Relaxed structures: Fd-3m TiW(110) [bcc (110)] on Im-3m Ir3Ge7(110)

2 cells of TiW(110) on 1 of Ir3Ge7(110), with [1-12] along [1-1-1]; the film is strained by −3.3% and −3.3% in the plane and +3.6% along its normal. The learned potential PET-MAD placed the film on the substrate, for up to three pairs of terminations. DFT then relaxed up to 6 Å on each side of the interface, with the rest of the substrate held and the rest of the film rigid, and the same atoms of each slab alone.

The interface (28 Ge, 12 Ir, 24 Ti and 24 W atoms), relaxed in r2SCAN+rVV10:
88
Lattice="7.5121 0 0 -2.504 7.0824 0 0 0 38.4" pbc="T T F"
Ge -1.252 3.545 6.733
Ge 1.795 2.284 7.496
Ge 3.201 4.76 7.528
Ir 4.345 2.456 7.655
Ir 0.668 4.623 7.654
Ge 6.341 0.675 7.885
Ge -1.355 6.427 7.851
Ge 3.344 1.184 9.554
Ge 1.65 5.899 9.554
Ir 0.805 1.139 9.737
Ge -0.013 3.482 9.652
Ge 5.022 3.593 9.659
Ir 4.194 5.937 9.73
Ge 6.226 0.9 11.115
Ge -1.224 6.173 11.113
Ir 4.207 2.333 11.722
Ge 1.688 2.359 11.689
Ir 0.8 4.748 11.719
Ge 3.316 4.721 11.687
Ge 3.756 0 12.696
Ge -1.252 3.541 12.696
Ge 0.821 1.176 13.688
Ir 5.819 1.2 13.674
Ir -0.813 5.869 13.692
Ge 4.175 5.87 13.743
Ge 3.786 2.642 14.27
Ge 1.239 4.448 14.256
Ge 2.507 0.05 15.691
Ir 1.705 2.435 15.675
Ge 2.581 7.059 15.73
Ge 6.679 2.341 15.785
Ge -1.65 4.736 15.818
Ir 3.308 4.643 15.856
Ge 1.236 4.323 17.625
Ge 0.942 1.347 17.743
Ge 3.938 2.794 17.752
Ir -0.798 5.982 17.801
Ir 5.931 1.131 17.862
Ge 4.223 5.804 17.887
Ge 3.816 0.024 18.282
Ti 0.075 2.947 19.822
Ti 0.123 0.26 19.986
Ti 2.64 3.845 19.955
W 2.525 1.212 20.118
W 5.192 4.663 20.072
W 5.05 2.086 20.2
W 0.234 5.55 20.209
Ti 2.778 6.447 20.213
W 1.356 2.059 22.341
Ti -1.102 3.826 22.322
Ti 3.859 0.293 22.403
W 6.385 1.168 22.359
Ti 3.871 2.95 22.379
W 1.41 4.701 22.392
W 3.91 5.587 22.401
Ti -1.114 6.488 22.376
Ti 0.126 0.3 24.677
W 2.637 1.171 24.693
W 5.124 2.072 24.678
Ti 0.122 2.928 24.652
Ti 2.608 3.834 24.686
W 5.147 4.715 24.67
W 0.133 5.606 24.684
Ti 2.647 6.486 24.706
Ti 3.882 0.299 26.992
W 6.388 1.182 26.99
W 1.387 2.062 26.992
Ti 3.894 2.947 26.992
Ti -1.126 3.84 26.992
W 1.38 4.723 26.99
W 3.891 5.603 26.992
Ti -1.114 6.488 26.992
Ti 0.138 0.292 29.27
W 2.644 1.174 29.312
W 5.132 2.071 29.313
Ti 0.127 2.956 29.271
Ti 2.642 3.833 29.27
W 5.148 4.716 29.312
W 0.124 5.613 29.313
Ti 2.631 6.497 29.271
W 6.386 1.182 31.445
W 1.384 2.062 31.444
W 1.378 4.723 31.445
W 3.888 5.604 31.444
Ti 3.897 0.288 31.647
Ti 3.873 2.961 31.645
Ti -1.111 3.829 31.647
Ti -1.135 6.502 31.645

The strained slab of Fd-3m TiW(110) [bcc (110)] alone (24 Ti and 24 W atoms), relaxed in r2SCAN+rVV10:
48
Lattice="7.5121 0 0 -2.504 7.0824 0 0 0 25.6" pbc="T T F"
Ti 0.17 0.248 6.939
Ti 0.106 2.949 6.939
Ti 2.674 3.789 6.939
Ti 2.61 6.49 6.94
W 2.664 1.14 7.218
W 5.124 2.056 7.218
W 5.168 4.681 7.218
W 0.116 5.597 7.218
W 6.412 1.146 9.348
W 1.377 2.05 9.347
W 1.404 4.687 9.348
W 3.881 5.591 9.347
Ti 3.905 0.262 9.371
Ti 3.883 2.934 9.37
Ti -1.103 3.803 9.371
Ti -1.125 6.475 9.37
W 2.643 1.155 11.649
W 5.146 2.041 11.648
W 5.147 4.696 11.649
W 0.138 5.582 11.648
Ti 0.118 0.284 11.661
Ti 0.159 2.911 11.661
Ti 2.622 3.825 11.661
Ti 2.663 6.453 11.661
Ti 3.889 0.275 13.959
W 6.394 1.158 13.957
W 1.394 2.038 13.959
Ti 3.901 2.923 13.96
Ti -1.119 3.816 13.959
W 1.386 4.699 13.957
W 3.898 5.579 13.959
Ti -1.107 6.464 13.96
Ti 0.145 0.268 16.237
Ti 0.134 2.932 16.238
Ti 2.649 3.809 16.237
Ti 2.638 6.473 16.238
W 2.651 1.15 16.279
W 5.139 2.048 16.28
W 5.154 4.692 16.279
W 0.131 5.589 16.28
W 6.393 1.158 18.413
W 1.39 2.038 18.411
W 1.385 4.699 18.413
W 3.895 5.58 18.411
Ti 3.904 0.264 18.614
Ti 3.88 2.937 18.612
Ti -1.104 3.805 18.614
Ti -1.128 6.478 18.612

The interface (28 Ge, 12 Ir, 24 Ti and 24 W atoms), relaxed in r2SCAN+rVV10:
88
Lattice="7.5121 0 0 -2.504 7.0824 0 0 0 38.4" pbc="T T F"
Ge 3.639 2.723 6.549
Ge 1.381 4.335 6.54
Ge 5.09 0.007 8.008
Ge 6.699 2.28 8.008
Ge -1.696 4.811 8.013
Ge -0.094 7.074 8.013
Ir 1.677 2.371 8.268
Ir 3.331 4.712 8.267
Ge 3.792 2.626 9.588
Ge 1.211 4.452 9.587
Ge 0.82 1.162 10.201
Ge 4.185 5.92 10.202
Ir 5.822 1.194 10.262
Ir -0.816 5.891 10.269
Ge 3.756 0.003 11.098
Ge -1.253 3.543 11.096
Ir 4.206 2.338 12.189
Ge 1.666 2.356 12.22
Ir 0.802 4.745 12.189
Ge 3.342 4.727 12.22
Ge 6.26 0.885 12.74
Ge -1.252 6.197 12.74
Ir 0.82 1.157 14.243
Ir 4.191 5.925 14.243
Ge 3.365 1.183 14.287
Ge 5.014 3.517 14.286
Ge -0.02 3.556 14.272
Ge 1.65 5.917 14.271
Ge 6.303 0.856 15.739
Ge -1.293 6.228 15.755
Ge 1.748 2.48 16.185
Ge 3.254 4.61 16.187
Ir 4.298 2.273 16.342
Ir 0.711 4.811 16.303
Ge -1.055 3.55 17.878
Ge 1.31 6.906 17.877
Ir 6.062 1.032 18.184
Ge 1.042 1.443 18.21
Ge 3.997 5.625 18.211
Ir -1.048 6.056 18.231
Ti 2.586 3.494 20.001
Ti 2.53 0.78 20.304
W 0.009 2.597 20.332
Ti 5.125 4.447 20.303
W 0.194 5.181 20.344
W 2.567 6.221 20.333
Ti -2.461 7.058 20.278
W 4.906 1.851 20.409
Ti 1.332 4.379 22.54
Ti 6.296 0.868 22.59
W 1.301 1.722 22.593
W 3.776 2.65 22.584
Ti -1.196 3.5 22.618
W 3.827 5.293 22.594
W -1.179 6.153 22.594
Ti 1.316 7.055 22.617
Ti 2.545 0.85 24.886
W 5.075 1.732 24.904
W 0.06 2.626 24.888
Ti 2.587 3.492 24.882
Ti 5.063 4.41 24.887
W 0.071 5.27 24.879
W 2.56 6.162 24.888
Ti -2.445 7.049 24.919
Ti 6.312 0.858 27.2
W 1.306 1.741 27.198
W 3.817 2.621 27.2
Ti -1.188 3.506 27.2
Ti 1.304 4.399 27.2
W 3.809 5.283 27.198
W -1.191 6.162 27.2
Ti 1.316 7.047 27.2
Ti 2.568 0.852 29.478
W 5.074 1.734 29.52
W 0.05 2.631 29.521
Ti 2.557 3.515 29.479
Ti 5.072 4.393 29.478
W 0.066 5.275 29.52
W 2.554 6.172 29.521
Ti -2.451 7.056 29.479
W 1.304 1.741 31.654
W 3.814 2.622 31.652
W 3.808 5.282 31.654
W -1.194 6.163 31.652
Ti 6.327 0.847 31.855
Ti -1.209 3.52 31.853
Ti 1.319 4.388 31.855
Ti 1.295 7.061 31.853

The interface (28 Ge, 12 Ir, 24 Ti and 24 W atoms), relaxed in r2SCAN+rVV10:
88
Lattice="7.5121 0 0 -2.504 7.0824 0 0 0 38.4" pbc="T T F"
Ge 0.786 1.124 6.975
Ge 4.208 5.966 6.97
Ir 5.906 1.133 7.291
Ir -0.914 5.951 7.293
Ge 6.249 3.543 7.835
Ge 1.245 7.082 7.834
Ge 1.718 2.434 8.947
Ge 3.284 4.65 8.944
Ir 4.237 2.315 9.114
Ir 0.764 4.773 9.113
Ge 6.275 0.869 9.627
Ge -1.274 6.206 9.629
Ge 3.323 1.178 11.09
Ge 0.002 3.528 11.087
Ge 5.003 3.552 11.093
Ge 1.681 5.902 11.093
Ir 0.801 1.136 11.152
Ir 4.203 5.947 11.155
Ge 6.26 0.885 12.655
Ge -1.252 6.197 12.655
Ge 1.655 2.349 13.136
Ge 3.345 4.74 13.138
Ir 4.184 2.35 13.216
Ir 0.808 4.738 13.229
Ge 3.744 0.003 14.229
Ge -1.256 3.551 14.227
Ge 0.807 1.129 15.174
Ir 5.786 1.224 15.157
Ir -0.771 5.862 15.207
Ge 4.214 5.95 15.17
Ge 3.591 2.776 15.674
Ge 1.434 4.299 15.674
Ge 5.053 0.17 17.317
Ge 6.537 2.279 17.311
Ir 3.558 5.015 17.349
Ir 1.469 2.062 17.355
Ge -1.524 4.768 17.404
Ge 0.018 6.938 17.403
Ge 3.748 2.668 18.125
Ge 1.227 4.45 18.087
Ti 7.444 0.049 19.389
Ti -0.021 2.718 19.767
Ti 2.442 6.208 19.763
W 2.434 0.962 19.919
W 5.113 1.7 19.887
W 4.922 4.472 19.916
W -0.193 5.453 19.854
Ti 2.448 3.592 20.088
Ti 3.735 0.04 22.136
W 6.259 0.881 22.123
W 1.211 1.803 22.135
Ti 6.216 3.528 22.137
W 3.71 5.34 22.139
Ti -1.308 6.223 22.114
Ti 3.736 2.666 22.192
W 1.183 4.472 22.202
Ti 7.467 0.008 24.441
W 2.476 0.892 24.45
Ti -0.025 2.647 24.446
W 4.987 4.436 24.449
W 4.973 1.787 24.462
Ti 2.471 3.551 24.509
W -0.039 5.328 24.452
Ti 2.479 6.208 24.45
Ti 3.713 0.017 26.768
W 6.218 0.9 26.766
W 1.218 1.78 26.768
Ti 3.725 2.664 26.768
Ti 6.217 3.558 26.768
W 1.21 4.441 26.766
W 3.722 5.321 26.768
Ti -1.283 6.206 26.768
Ti 7.481 0.01 29.045
Ti -0.042 2.674 29.047
Ti 2.473 3.551 29.045
Ti 2.462 6.215 29.047
W 2.475 0.892 29.087
W 4.963 1.789 29.089
W 4.979 4.433 29.087
W -0.045 5.33 29.089
W 6.217 0.9 31.221
W 1.215 1.78 31.219
W 1.209 4.441 31.221
W 3.719 5.321 31.219
Ti 3.728 0.005 31.423
Ti 3.704 2.678 31.42
Ti 6.232 3.547 31.423
Ti -1.304 6.22 31.42
